Relaxed crystal structures

AlAsS4 (P-42c), relaxed in r2SCAN:
{"group": "P-42c", "cell": {"a": 5.889, "c": 9.193}, "sites": [["Al", "2a", 0, 0, 0.25], ["As", "2b", 0.5, 0, 0.25], ["S", "8n", 0.2612, 0.2011, 0.3786]]}

CsAlAs2Se5 (P1), relaxed in r2SCAN:
{"group": "P1", "cell": {"a": 6.708, "b": 7.086, "c": 6.52, "alpha": 105.88, "beta": 93.96, "gamma": 104}, "sites": [["Cs", "1a", 0, 0, 0], ["Al", "1a", 0.2041, 0.4771, 0.6263], ["As", "1a", 0.6303, 0.2163, 0.4355], ["As", "1a", 0.4705, 0.6056, 0.1807], ["Se", "1a", 0.8732, 0.4059, 0.7571], ["Se", "1a", 0.7067, 0.8997, 0.4431], ["Se", "1a", 0.426, 0.7635, 0.906], ["Se", "1a", 0.3096, 0.1707, 0.5816], ["Se", "1a", 0.141, 0.5787, 0.3135]]}

CsAlAs2S5 (P1), relaxed in r2SCAN:
{"group": "P1", "cell": {"a": 6.395, "b": 6.901, "c": 6.252, "alpha": 106.82, "beta": 93.7, "gamma": 103.91}, "sites": [["Cs", "1a", 0, 0, 0], ["Al", "1a", 0.2102, 0.4768, 0.6405], ["As", "1a", 0.6355, 0.2147, 0.4479], ["As", "1a", 0.48, 0.6117, 0.2009], ["S", "1a", 0.8787, 0.407, 0.7598], ["S", "1a", 0.7065, 0.9057, 0.4563], ["S", "1a", 0.422, 0.7531, 0.9272], ["S", "1a", 0.3204, 0.1816, 0.5942], ["S", "1a", 0.1571, 0.58, 0.3362]]}

CsAlAs2SeS4 (P1), relaxed in r2SCAN:
{"group": "P1", "cell": {"a": 6.382, "b": 7.049, "c": 6.359, "alpha": 108.53, "beta": 92.91, "gamma": 103.68}, "sites": [["Cs", "1a", 0, 0, 0], ["Al", "1a", 0.2082, 0.4752, 0.66], ["As", "1a", 0.637, 0.2205, 0.4648], ["As", "1a", 0.4899, 0.622, 0.2089], ["S", "1a", 0.8757, 0.4075, 0.7786], ["S", "1a", 0.7118, 0.9164, 0.4622], ["S", "1a", 0.4239, 0.7525, 0.9395], ["S", "1a", 0.3192, 0.1843, 0.6065], ["Se", "1a", 0.144, 0.584, 0.35]]}

CsAlAs2Se5 (P1), relaxed in r2SCAN:
{"group": "P1", "cell": {"a": 6.282, "b": 7.382, "c": 6.69, "alpha": 104.8, "beta": 105.84, "gamma": 94.72}, "sites": [["Cs", "1a", 0, 0, 0], ["Al", "1a", 0.2531, 0.4703, 0.7], ["As", "1a", 0.6751, 0.1758, 0.4979], ["As", "1a", 0.5609, 0.6174, 0.3463], ["Se", "1a", 0.9077, 0.4396, 0.7862], ["Se", "1a", 0.572, 0.2871, 0.1821], ["Se", "1a", 0.4794, 0.717, 1.0214], ["Se", "1a", 0.3436, 0.1583, 0.6102], ["Se", "1a", 0.1996, 0.6027, 0.4028]]}

KAlAs2S5 (P1), relaxed in r2SCAN:
{"group": "P1", "cell": {"a": 6.347, "b": 6.413, "c": 6.228, "alpha": 107.71, "beta": 90.67, "gamma": 104.66}, "sites": [["K", "1a", 0, 0, 0], ["Al", "1a", 0.2424, 0.4894, 0.6759], ["As", "1a", 0.6702, 0.2365, 0.4964], ["As", "1a", 0.5125, 0.602, 0.1927], ["S", "1a", 0.9079, 0.4235, 0.8102], ["S", "1a", 0.7545, 0.9006, 0.4543], ["S", "1a", 0.4478, 0.7934, 0.9586], ["S", "1a", 0.3524, 0.1765, 0.6522], ["S", "1a", 0.1893, 0.5589, 0.3509]]}

RbAlAs2S5 (P1), relaxed in r2SCAN:
{"group": "P1", "cell": {"a": 6.353, "b": 6.651, "c": 6.218, "alpha": 107.21, "beta": 92.29, "gamma": 104.21}, "sites": [["Rb", "1a", 0, 0, 0], ["Al", "1a", 0.2222, 0.4835, 0.6543], ["As", "1a", 0.6502, 0.2249, 0.4678], ["As", "1a", 0.4931, 0.607, 0.1926], ["S", "1a", 0.8894, 0.4148, 0.783], ["S", "1a", 0.7284, 0.9025, 0.4529], ["S", "1a", 0.4327, 0.774, 0.9377], ["S", "1a", 0.331, 0.1779, 0.6159], ["S", "1a", 0.1689, 0.572, 0.3392]]}

CsAlAs2Se4S (P1), relaxed in r2SCAN:
{"group": "P1", "cell": {"a": 6.214, "b": 7.228, "c": 6.643, "alpha": 99.97, "beta": 106.25, "gamma": 95.92}, "sites": [["Cs", "1a", 0, 0, 0], ["Al", "1a", 0.2556, 0.4916, 0.673], ["As", "1a", 0.672, 0.1878, 0.4923], ["As", "1a", 0.5634, 0.6244, 0.2847], ["Se", "1a", 0.9025, 0.456, 0.7551], ["Se", "1a", 0.5679, 0.2896, 0.1573], ["S", "1a", 0.4687, 0.7168, 0.9666], ["Se", "1a", 0.3348, 0.1754, 0.602], ["Se", "1a", 0.2076, 0.6257, 0.3613]]}

TlAlAs2S5 (P1), relaxed in r2SCAN:
{"group": "P1", "cell": {"a": 5.824, "b": 6.585, "c": 6.317, "alpha": 94.75, "beta": 105.24, "gamma": 97.7}, "sites": [["Tl", "1a", 0, 0, 0], ["Al", "1a", 0.184, 0.4522, 0.601], ["As", "1a", 0.6069, 0.1293, 0.4616], ["As", "1a", 0.5131, 0.5879, 0.2135], ["S", "1a", 0.8294, 0.4069, 0.6886], ["S", "1a", 0.5238, 0.2438, 0.1211], ["S", "1a", 0.4171, 0.6961, 0.8763], ["S", "1a", 0.2562, 0.1267, 0.5527], ["S", "1a", 0.1478, 0.5821, 0.2761]]}

KAlAs2S5 (P1), relaxed in r2SCAN:
{"group": "P1", "cell": {"a": 5.856, "b": 6.625, "c": 6.355, "alpha": 93.99, "beta": 105.41, "gamma": 100.49}, "sites": [["K", "1a", 0, 0, 0], ["Al", "1a", 0.2071, 0.4815, 0.6278], ["As", "1a", 0.6093, 0.1608, 0.4854], ["As", "1a", 0.5433, 0.6206, 0.2432], ["S", "1a", 0.853, 0.4348, 0.7169], ["S", "1a", 0.5343, 0.2776, 0.1502], ["S", "1a", 0.4491, 0.7262, 0.9058], ["S", "1a", 0.262, 0.1574, 0.5778], ["S", "1a", 0.1835, 0.6209, 0.3104]]}

KTlAl2As4S10 (P1), relaxed in r2SCAN:
{"group": "P1", "cell": {"a": 11.712, "b": 6.612, "c": 6.345, "alpha": 93.94, "beta": 105.31, "gamma": 100.06}, "sites": [["Tl", "1a", -0.0101, 0.0563, 0.0293], ["K", "1a", 0.4981, 0.9792, 0.986], ["Al", "1a", 0.0982, 0.4714, 0.6154], ["Al", "1a", 0.5983, 0.4622, 0.6134], ["As", "1a", 0.2988, 0.1442, 0.4716], ["As", "1a", 0.8034, 0.145, 0.4764], ["As", "1a", 0.2647, 0.6071, 0.2281], ["As", "1a", 0.7657, 0.6052, 0.2271], ["S", "1a", 0.4213, 0.4144, 0.7029], ["S", "1a", 0.9202, 0.4258, 0.7017], ["S", "1a", 0.2623, 0.2638, 0.1354], ["S", "1a", 0.7638, 0.2608, 0.1387], ["S", "1a", 0.2206, 0.7138, 0.8911], ["S", "1a", 0.7166, 0.7079, 0.8887], ["S", "1a", 0.1265, 0.1449, 0.5687], ["S", "1a", 0.6288, 0.1388, 0.5661], ["S", "1a", 0.0829, 0.6016, 0.2911], ["S", "1a", 0.585, 0.6004, 0.2945]]}

KTlAl2As4S10 (P1), relaxed in r2SCAN:
{"group": "P1", "cell": {"a": 12.681, "b": 6.393, "c": 6.22, "alpha": 107.7, "beta": 90.77, "gamma": 104.54}, "sites": [["Tl", "1a", 0.0015, 0.0045, 0.0087], ["K", "1a", 0.5001, 0.0004, 0.001], ["Al", "1a", 0.1207, 0.4906, 0.6758], ["Al", "1a", 0.6214, 0.4893, 0.676], ["As", "1a", 0.3349, 0.2369, 0.4959], ["As", "1a", 0.835, 0.2337, 0.496], ["As", "1a", 0.2558, 0.6013, 0.1926], ["As", "1a", 0.7567, 0.5998, 0.1924], ["S", "1a", 0.454, 0.4245, 0.8101], ["S", "1a", 0.9534, 0.4253, 0.8105], ["S", "1a", 0.3773, 0.9, 0.4543], ["S", "1a", 0.8773, 0.8972, 0.4579], ["S", "1a", 0.2243, 0.7942, 0.9586], ["S", "1a", 0.7245, 0.7937, 0.9594], ["S", "1a", 0.1758, 0.1763, 0.6515], ["S", "1a", 0.6762, 0.175, 0.6523], ["S", "1a", 0.0942, 0.5629, 0.3516], ["S", "1a", 0.5949, 0.5579, 0.35]]}

KTlAl2As4S10 (P1), relaxed in r2SCAN:
{"group": "P1", "cell": {"a": 7.793, "b": 7.443, "c": 8.822, "alpha": 76.01, "beta": 75.36, "gamma": 71.83}, "sites": [["Tl", "1a", -0.0006, 0.0044, 0.0026], ["K", "1a", 0.4998, 0.5012, 0.5014], ["Al", "1a", 0.0285, 0.4626, 0.2133], ["Al", "1a", 0.5276, 0.9609, 0.7146], ["As", "1a", 0.204, 0.0309, 0.4653], ["As", "1a", 0.7052, 0.5303, 0.9648], ["As", "1a", 0.4602, 0.1402, 0.0521], ["As", "1a", 0.9604, 0.6405, 0.5523], ["S", "1a", 0.261, 0.1637, 0.6465], ["S", "1a", 0.761, 0.6638, 0.146], ["S", "1a", 0.5989, 0.2998, 0.1557], ["S", "1a", 0.0982, 0.8005, 0.6561], ["S", "1a", 0.142, 0.6522, 0.307], ["S", "1a", 0.6417, 0.1516, 0.8068], ["S", "1a", 0.938, 0.2385, 0.413], ["S", "1a", 0.4378, 0.7371, 0.9148], ["S", "1a", 0.2001, 0.3621, 0.9889], ["S", "1a", 0.6985, 0.86, 0.4903]]}
